Relaxed structures from a DFT study of interstitial Ni at the coherent twin boundary on (111) in Ge (Fd-3m)

They can include metastable forms, forms that only their symmetry keeps from distorting, and reference structures, such as a clean host or a free molecule. Many lattices were held, and may come from another functional. Learned potentials proposed many of the starting structures, and made any amorphous part.

A periodic cell with the fault and a point defect at one site (240 Ge and 1 Ni atoms), relaxed in r2SCAN:
241
Lattice="12.0491 -6.9566 0 0 13.9131 0 0 0 32.8123" pbc="T T T"
Ge 10.043 -3.481 2.447
Ge 4.018 -0.003 2.448
Ge 8.034 -0.003 2.449
Ge 2.01 3.475 2.449
Ge 6.026 3.476 2.448
Ge 10.041 3.476 2.447
Ge 0.001 6.954 2.448
Ge 4.018 6.953 2.449
Ge 8.035 6.954 2.448
Ge 2.009 10.432 2.446
Ge 6.027 10.432 2.446
Ge 0.002 13.91 2.449
Ge 8.036 -4.639 3.264
Ge 2.011 -1.162 3.265
Ge 6.026 -1.162 3.265
Ge 10.044 -1.162 3.265
Ge 0.002 2.317 3.266
Ge 4.019 2.317 3.267
Ge 8.035 2.316 3.266
Ge 2.01 5.795 3.266
Ge 6.028 5.795 3.266
Ge 10.043 5.795 3.265
Ge 0.001 9.274 3.264
Ge 4.018 9.274 3.262
Ge 8.035 -4.638 5.719
Ge 2.01 -1.162 5.72
Ge 6.025 -1.162 5.72
Ge 10.042 -1.161 5.721
Ge 0.001 2.316 5.721
Ge 4.017 2.317 5.723
Ge 8.034 2.316 5.721
Ge 2.007 5.797 5.721
Ge 6.028 5.796 5.721
Ge 10.041 5.795 5.721
Ge -0.001 9.276 5.719
Ge 4.017 9.276 5.716
Ge 10.042 -5.799 6.542
Ge 4.018 -2.32 6.543
Ge 8.035 -2.318 6.541
Ge 2.01 1.157 6.543
Ge 6.027 1.157 6.543
Ge 10.043 1.158 6.542
Ge 0.001 4.635 6.544
Ge 4.018 4.64 6.54
Ge 8.035 4.635 6.544
Ge 2.01 8.119 6.537
Ge 6.027 8.119 6.537
Ge 0.001 11.595 6.541
Ge 10.04 -5.794 9.021
Ge 4.018 -2.318 9.023
Ge 8.034 -2.313 9.02
Ge 2.01 1.164 9.022
Ge 6.025 1.163 9.023
Ge 10.044 1.163 9.021
Ge 0 4.638 9.024
Ge 8.035 4.638 9.024
Ge 4.018 4.663 9.019
Ge 2.008 8.128 9.013
Ge 6.027 8.128 9.013
Ge 0.001 11.6 9.019
Ge 8.033 -4.631 9.841
Ge 2.01 -1.157 9.844
Ge 6.024 -1.158 9.844
Ge 10.041 -1.157 9.844
Ge 0 2.316 9.846
Ge 4.017 2.343 9.825
Ge 8.033 2.316 9.847
Ge 2.002 5.813 9.834
Ge 6.031 5.812 9.835
Ge 10.041 5.8 9.844
Ge 0 9.282 9.841
Ge 4.017 9.276 9.846
Ge 12.039 -4.673 12.305
Ge 8.039 -4.632 12.296
Ge 6.023 -1.181 12.3
Ge 10.045 -1.165 12.3
Ge 4.018 2.275 12.268
Ge 8.044 2.283 12.305
Ge 12.046 2.326 12.296
Ge 1.995 5.812 12.286
Ge 6.039 5.812 12.287
Ge 10.039 5.791 12.3
Ge 4.017 9.258 12.304
Ge 2.011 12.734 12.299
Ge 10.046 -3.482 13.121
Ge 4.017 -0.025 13.114
Ge 8.028 -0.029 13.13
Ge 12.042 0.013 13.111
Ge 1.965 3.494 13.086
Ge 6.068 3.495 13.087
Ge 10.036 3.474 13.121
Ge 4.017 6.935 13.125
Ge 8.041 6.968 13.112
Ge 2.009 10.421 13.12
Ge 6.024 10.419 13.12
Ge 0.005 13.885 13.13
Ni 4.015 3.495 14.348
Ge 6.024 -3.471 15.579
Ge 10.047 -3.481 15.579
Ge 4.017 0.014 15.575
Ge 8.04 -0.019 15.588
Ge 1.967 3.455 15.611
Ge 6.065 3.455 15.612
Ge 10.036 3.475 15.579
Ge 12.042 6.938 15.588
Ge 0.004 6.978 15.569
Ge 4.017 6.977 15.587
Ge 8.029 6.977 15.57
Ge 2.009 10.443 15.579
Ge 10.044 -5.799 16.399
Ge 4.016 -2.309 16.396
Ge 8.037 -2.332 16.404
Ge 12.039 -2.292 16.394
Ge 1.994 1.138 16.412
Ge 6.038 1.139 16.413
Ge 10.037 1.158 16.4
Ge 12.043 4.624 16.403
Ge 4.015 4.678 16.437
Ge 8.041 4.665 16.394
Ge 2.009 8.131 16.4
Ge 6.024 8.13 16.401
Ge 8.033 -2.334 18.862
Ge 2.001 1.136 18.867
Ge 6.031 1.136 18.867
Ge 10.041 1.148 18.859
Ge 0 4.631 18.855
Ge 4.016 4.606 18.881
Ge 8.032 4.631 18.855
Ge 2.009 8.106 18.858
Ge 6.023 8.106 18.859
Ge 10.041 8.105 18.858
Ge 0 11.579 18.861
Ge 4.016 11.585 18.856
Ge 12.047 -4.646 19.675
Ge 6.025 -1.179 19.684
Ge 10.038 -1.172 19.677
Ge 4.015 2.285 19.68
Ge 8.033 2.31 19.675
Ge 2.007 5.786 19.676
Ge 6.024 5.785 19.676
Ge 10.042 5.785 19.677
Ge -0.001 9.261 19.679
Ge 4.016 9.266 19.676
Ge 8.032 9.261 19.679
Ge 2.007 12.734 19.684
Ge 6.026 -1.173 22.138
Ge 10.041 -1.168 22.133
Ge 0 2.311 22.131
Ge 4.017 2.306 22.135
Ge 8.035 2.311 22.131
Ge 2.009 5.79 22.133
Ge 6.026 5.79 22.133
Ge 10.043 5.788 22.133
Ge 0.001 9.265 22.134
Ge 4.017 9.266 22.132
Ge 8.034 9.264 22.134
Ge 2.009 12.74 22.137
Ge 10.04 -3.487 22.955
Ge 4.016 -0.013 22.957
Ge 8.032 -0.009 22.954
Ge 2.008 3.469 22.953
Ge 6.024 3.469 22.952
Ge 10.041 3.469 22.955
Ge -0.001 6.946 22.955
Ge 4.017 6.948 22.955
Ge 8.034 6.946 22.956
Ge 2.008 10.422 22.958
Ge 6.025 10.422 22.958
Ge 0.001 13.904 22.953
Ge 10.041 -3.485 25.433
Ge 4.017 -0.009 25.435
Ge 8.033 -0.007 25.432
Ge 2.009 3.471 25.431
Ge 6.025 3.471 25.431
Ge 10.042 3.471 25.433
Ge 0 6.949 25.434
Ge 4.017 6.949 25.433
Ge 8.034 6.949 25.434
Ge 2.009 10.426 25.435
Ge 6.025 10.426 25.435
Ge 0 13.906 25.432
Ge 6.027 -1.167 26.254
Ge 10.042 -1.166 26.254
Ge 0.002 2.313 26.254
Ge 4.018 2.312 26.253
Ge 8.034 2.313 26.254
Ge 2.01 5.79 26.254
Ge 6.026 5.79 26.254
Ge 10.043 5.79 26.255
Ge 0.001 9.268 26.256
Ge 4.018 9.268 26.256
Ge 8.035 9.268 26.256
Ge 2.009 12.746 26.254
Ge 6.025 -1.165 28.709
Ge 10.041 -1.165 28.71
Ge 0.001 2.313 28.709
Ge 4.017 2.313 28.709
Ge 8.033 2.313 28.709
Ge 2.009 5.791 28.709
Ge 6.025 5.791 28.709
Ge 10.042 5.791 28.71
Ge 0 9.269 28.71
Ge 4.017 9.269 28.711
Ge 8.034 9.269 28.711
Ge 2.008 12.748 28.71
Ge 8.034 -2.324 29.527
Ge 2.009 1.154 29.527
Ge 6.026 1.154 29.526
Ge 10.042 1.154 29.527
Ge 0.001 4.632 29.526
Ge 4.018 4.632 29.527
Ge 8.034 4.632 29.527
Ge 2.009 8.11 29.527
Ge 6.026 8.11 29.527
Ge 10.043 8.11 29.527
Ge 0.001 11.589 29.527
Ge 4.018 11.589 29.527
Ge 8.034 -2.323 31.985
Ge 2.009 1.155 31.985
Ge 6.026 1.155 31.984
Ge 10.042 1.155 31.985
Ge 0.001 4.634 31.984
Ge 4.017 4.633 31.985
Ge 8.034 4.634 31.984
Ge 2.009 8.111 31.985
Ge 6.026 8.111 31.985
Ge 10.042 8.112 31.985
Ge 0.001 11.59 31.984
Ge 4.017 11.59 31.984
Ge 10.043 -3.482 32.802
Ge 4.018 -0.003 32.803
Ge 8.034 -0.004 32.803
Ge 2.01 3.475 32.803
Ge 6.026 3.475 32.803
Ge 10.042 3.475 32.802
Ge 0.002 6.953 32.802
Ge 4.018 6.953 32.803
Ge 8.035 6.953 32.803
Ge 2.01 10.431 32.801
Ge 6.027 10.431 32.801
Ge 0.002 13.909 32.803

A periodic cell with the fault and a point defect at one site (240 Ge and 1 Ni atoms), relaxed in r2SCAN:
241
Lattice="12.0491 -6.9566 0 0 13.9131 0 0 0 32.8123" pbc="T T T"
Ge 6.026 -3.477 2.445
Ge 10.043 -3.478 2.445
Ge 0.002 0.001 2.446
Ge 4.018 0.001 2.447
Ge 8.034 0.001 2.445
Ge 2.01 3.479 2.447
Ge 6.026 3.479 2.446
Ge 10.042 3.479 2.445
Ge 0.002 6.957 2.445
Ge 4.018 6.957 2.445
Ge 8.034 6.957 2.445
Ge 2.01 10.436 2.445
Ge 8.035 -4.637 3.26
Ge 2.011 -1.158 3.263
Ge 6.028 -1.158 3.263
Ge 10.043 -1.159 3.261
Ge 0.003 2.319 3.263
Ge 4.019 2.32 3.263
Ge 8.035 2.319 3.263
Ge 2.011 5.798 3.263
Ge 6.027 5.798 3.263
Ge 10.044 5.798 3.261
Ge 0.002 9.276 3.26
Ge 4.019 9.276 3.26
Ge 8.034 -4.638 5.714
Ge 2.009 -1.159 5.718
Ge 6.027 -1.159 5.718
Ge 10.042 -1.16 5.714
Ge 0.001 2.318 5.718
Ge 4.018 2.319 5.718
Ge 8.034 2.318 5.718
Ge 2.01 5.798 5.718
Ge 6.025 5.798 5.718
Ge 10.042 5.797 5.714
Ge 0.001 9.276 5.714
Ge 4.017 9.276 5.714
Ge 10.041 -5.797 6.536
Ge 4.019 -2.319 6.535
Ge 8.037 -2.32 6.536
Ge 2.011 1.16 6.54
Ge 6.026 1.161 6.54
Ge 10.045 1.159 6.536
Ge 0.002 4.639 6.536
Ge 4.019 4.638 6.54
Ge 8.035 4.639 6.535
Ge 2.01 8.119 6.536
Ge 6.027 8.119 6.536
Ge 0 11.594 6.536
Ge 4.019 -2.318 9.012
Ge 8.038 -2.321 9.014
Ge 2.011 1.161 9.019
Ge 6.025 1.162 9.018
Ge 10.046 1.158 9.014
Ge 0.001 4.639 9.012
Ge 4.018 4.637 9.018
Ge 8.035 4.639 9.012
Ge 12.048 4.636 9.014
Ge 2.01 8.121 9.014
Ge 6.026 8.121 9.014
Ge 10.039 8.115 9.014
Ge 8.033 -4.638 9.843
Ge 12.046 -4.638 9.829
Ge 6.029 -1.162 9.829
Ge 10.043 -1.16 9.838
Ge 8.038 2.319 9.829
Ge 2.008 5.802 9.829
Ge 6.027 5.802 9.829
Ge 10.04 5.796 9.838
Ge 0.001 9.275 9.843
Ge 4.017 9.278 9.838
Ge 2.007 12.751 9.829
Ge 4.017 2.319 9.85
Ge 8.034 -4.637 12.302
Ge 12.043 -4.633 12.282
Ge 6.026 -1.166 12.281
Ge 10.043 -1.16 12.294
Ge 4.017 2.32 12.313
Ge 8.041 2.324 12.281
Ge 2.003 5.803 12.281
Ge 6.032 5.803 12.281
Ge 10.041 5.797 12.294
Ge 0.001 9.276 12.302
Ge 4.018 9.278 12.294
Ge 2.009 12.747 12.282
Ge 6.024 -3.478 13.119
Ge 10.041 -3.477 13.119
Ge 0.005 0.003 13.094
Ge 4.017 -0.014 13.096
Ge 8.03 0.003 13.093
Ge 1.995 3.487 13.096
Ge 6.037 3.486 13.095
Ge 10.042 3.48 13.119
Ge -0.001 6.956 13.119
Ge 4.017 6.953 13.093
Ge 8.035 6.957 13.119
Ge 2.01 10.434 13.119
Ge 4.018 -0.048 15.548
Ge 8.045 -0.003 15.548
Ge 1.966 3.505 15.547
Ge 6.064 3.502 15.547
Ge 4.019 6.969 15.548
Ge 12.041 6.952 15.549
Ge 6.022 -3.474 15.58
Ge 10.041 -3.478 15.581
Ge 10.039 3.48 15.58
Ge 0.002 6.953 15.58
Ge 8.032 6.955 15.58
Ge 2.008 10.436 15.581
Ni 4.016 2.319 15.987
Ge 10.042 -5.797 16.393
Ge 8.03 -2.314 16.393
Ge 12.036 -2.314 16.426
Ge 1.968 1.137 16.427
Ge 6.066 1.134 16.426
Ge 10.04 1.16 16.392
Ge 8.04 4.643 16.424
Ge 4.014 4.687 16.426
Ge 2.01 8.113 16.393
Ge 6.024 8.116 16.393
Ge 0 11.596 16.393
Ge 4.013 11.583 16.426
Ge 10.041 -5.798 18.854
Ge 4.016 -2.314 18.88
Ge 8.033 -2.318 18.855
Ge 1.996 1.153 18.878
Ge 6.037 1.152 18.878
Ge 10.041 1.159 18.854
Ge 0.003 4.636 18.88
Ge 8.028 4.635 18.879
Ge 4.016 4.653 18.878
Ge 2.009 8.117 18.854
Ge 6.024 8.117 18.854
Ge -0.001 11.595 18.854
Ge 8.032 -4.637 19.671
Ge 12.041 -4.641 19.692
Ge 6.03 -1.164 19.692
Ge 10.038 -1.158 19.679
Ge 4.016 2.319 19.661
Ge 8.039 2.315 19.692
Ge 2.007 5.805 19.692
Ge 6.025 5.805 19.692
Ge 10.042 5.798 19.678
Ge -0.001 9.275 19.671
Ge 4.016 9.273 19.679
Ge 2.001 12.749 19.692
Ge 8.034 -4.637 22.13
Ge 12.046 -4.637 22.144
Ge 6.026 -1.164 22.144
Ge 10.039 -1.158 22.135
Ge 4.017 2.319 22.123
Ge 8.038 2.32 22.144
Ge 2.006 5.8 22.144
Ge 6.028 5.801 22.144
Ge 10.043 5.798 22.135
Ge 0.001 9.276 22.13
Ge 4.017 9.273 22.135
Ge 2.008 12.75 22.144
Ge 10.037 -3.477 22.959
Ge -0.001 -0.001 22.961
Ge 4.016 0.001 22.955
Ge 8.032 0 22.961
Ge 12.045 0.002 22.958
Ge 2.009 3.477 22.955
Ge 6.023 3.477 22.954
Ge 10.045 3.48 22.959
Ge 4.016 6.956 22.961
Ge 8.036 6.959 22.959
Ge 2.008 10.43 22.959
Ge 6.025 10.43 22.959
Ge 10.04 -3.478 25.436
Ge 0 -0.001 25.437
Ge 4.017 0 25.433
Ge 8.034 -0.001 25.437
Ge 12.048 0.001 25.436
Ge 2.01 3.477 25.433
Ge 6.024 3.477 25.432
Ge 10.043 3.479 25.436
Ge 4.017 6.956 25.437
Ge 8.035 6.957 25.436
Ge 2.008 10.432 25.436
Ge 6.025 10.432 25.436
Ge 8.034 -4.638 26.258
Ge 2.01 -1.161 26.254
Ge 6.026 -1.161 26.255
Ge 10.042 -1.16 26.258
Ge 0.001 2.32 26.255
Ge 4.018 2.318 26.255
Ge 8.034 2.32 26.254
Ge 2.008 5.797 26.254
Ge 6.027 5.797 26.254
Ge 10.042 5.797 26.258
Ge 0.001 9.275 26.258
Ge 4.018 9.275 26.258
Ge 8.034 -4.638 28.712
Ge 2.009 -1.16 28.709
Ge 6.025 -1.16 28.709
Ge 10.042 -1.16 28.712
Ge 0.001 2.319 28.709
Ge 4.017 2.318 28.71
Ge 8.033 2.319 28.709
Ge 2.008 5.796 28.709
Ge 6.025 5.796 28.709
Ge 10.041 5.797 28.711
Ge 0.001 9.275 28.712
Ge 4.017 9.275 28.712
Ge 10.043 -5.797 29.527
Ge 4.018 -2.319 29.527
Ge 8.034 -2.319 29.527
Ge 2.01 1.159 29.526
Ge 6.026 1.159 29.526
Ge 10.042 1.159 29.527
Ge 0.002 4.637 29.527
Ge 4.018 4.638 29.526
Ge 8.034 4.638 29.527
Ge 2.01 8.115 29.527
Ge 6.026 8.115 29.527
Ge 0.002 11.594 29.527
Ge 10.042 -5.797 31.984
Ge 4.018 -2.318 31.984
Ge 8.034 -2.319 31.984
Ge 2.01 1.16 31.984
Ge 6.026 1.159 31.983
Ge 10.042 1.159 31.984
Ge 0.002 4.637 31.984
Ge 4.018 4.637 31.983
Ge 8.034 4.638 31.984
Ge 2.01 8.116 31.984
Ge 6.026 8.116 31.984
Ge 0.001 11.594 31.984
Ge 6.026 -3.478 32.8
Ge 10.043 -3.478 32.801
Ge 0.002 0.001 32.801
Ge 4.018 0.001 32.801
Ge 8.034 0.001 32.801
Ge 2.01 3.479 32.802
Ge 6.027 3.479 32.801
Ge 10.043 3.479 32.8
Ge 0.002 6.957 32.801
Ge 4.018 6.957 32.801
Ge 8.035 6.957 32.8
Ge 2.01 10.435 32.8
